Relaxed point defects in BaSO4 (Pnma)

Each is one defect in a periodic cell, named by the atoms that it adds and removes. Nearby atoms may have rearranged, and its site needn't be the most stable one. Unless it was free, the lattice is the bulk crystal's, which may come from another functional.

One Ba vacancy (Ba15O64S16, net moment 2 μB), relaxed in r2SCAN:
95
Lattice="-8.9052 0 7.1762 8.9052 0 7.1762 0 10.9078 -21.5286" pbc="T T T"
O -0.739 10.67 -20.152
Ba -1.643 9.523 -15.472
O 2.821 9.559 -13.991
O 5.237 9.569 -13.576
O -3.626 9.519 -13.517
O -0.727 8.344 -12.98
S -4.994 9.501 -12.965
S 3.897 9.568 -12.975
O -0.745 10.752 -12.999
O -5.158 8.301 -12.089
O 3.743 8.37 -12.101
S -0.567 9.558 -12.126
O -5.197 10.704 -12.135
O 3.739 10.779 -12.12
O -8.146 9.438 -11.51
O 0.781 9.569 -11.544
O 7.262 9.457 -11.105
O -1.629 9.554 -11.097
O 1.624 6.827 -10.406
O -0.786 6.852 -9.947
Ba -6.124 9.596 -9.652
Ba 2.81 9.652 -9.611
S 0.568 6.834 -9.374
O -3.747 8.023 -9.397
O 5.128 8.024 -9.376
O 0.723 5.622 -8.517
S -3.919 6.826 -8.523
S 4.987 6.809 -8.523
O -8.182 8.013 -8.517
O 0.75 8.034 -8.509
Ba -1.646 9.521 -8.281
O 3.65 6.778 -7.92
O -5.255 6.857 -7.92
O -2.841 6.82 -7.51
O 6.064 6.815 -7.51
O 2.899 9.424 -6.856
Ba -7.256 6.85 -6.024
Ba 1.649 6.785 -6.024
O -0.727 5.291 -5.804
O -0.728 8.266 -5.82
S -0.567 4.077 -4.95
S -0.568 9.474 -4.954
O -5.158 5.334 -4.913
O 3.743 5.265 -4.925
Ba -2.814 6.816 -4.688
Ba 6.091 6.819 -4.688
O 0.781 4.066 -4.368
O -1.629 4.081 -3.921
O 1.624 6.808 -3.23
O -0.786 6.782 -2.771
Ba -6.124 4.039 -2.476
Ba 2.81 3.983 -2.435
O -3.747 5.612 -2.221
O 5.128 5.611 -2.199
S 0.568 6.801 -2.197
O 0.608 2.58 -1.46
O 0.75 5.6 -1.333
Ba -1.646 4.113 -1.105
Ba 7.262 4.112 -1.12
O -2.773 1.363 -0.407
O 2.899 4.21 0.32
O -6.084 4.075 0.362
O -3.668 4.066 0.776
O 5.28 4.116 0.836
O 8.16 2.882 1.353
O -0.739 2.965 1.377
S -5.008 4.067 1.378
S 3.911 4.134 1.387
O -0.728 5.368 1.356
O -5.166 2.855 2.232
O 3.709 2.931 2.217
S -0.568 4.161 2.222
Ba -2.742 1.363 2.409
Ba 6.02 1.363 2.383
O 0.76 4.196 2.843
O -1.643 4.178 3.248
O -7.257 1.363 3.92
O 1.689 1.363 4.048
O 8.116 1.363 4.2
O -0.749 1.363 4.343
O -3.637 0.155 4.864
O 5.172 0.158 4.912
S -8.383 1.363 4.882
O -3.637 2.572 4.864
O 5.172 2.569 4.912
S 0.567 1.363 4.992
S -3.85 1.363 5.72
S 5.031 1.363 5.78
O 0.679 0.156 5.871
O 0.679 2.571 5.871
O -5.214 1.363 6.235
O 3.707 1.363 6.413
O -2.816 1.363 6.783
Ba 1.634 1.363 8.311
O 0.608 0.147 12.893
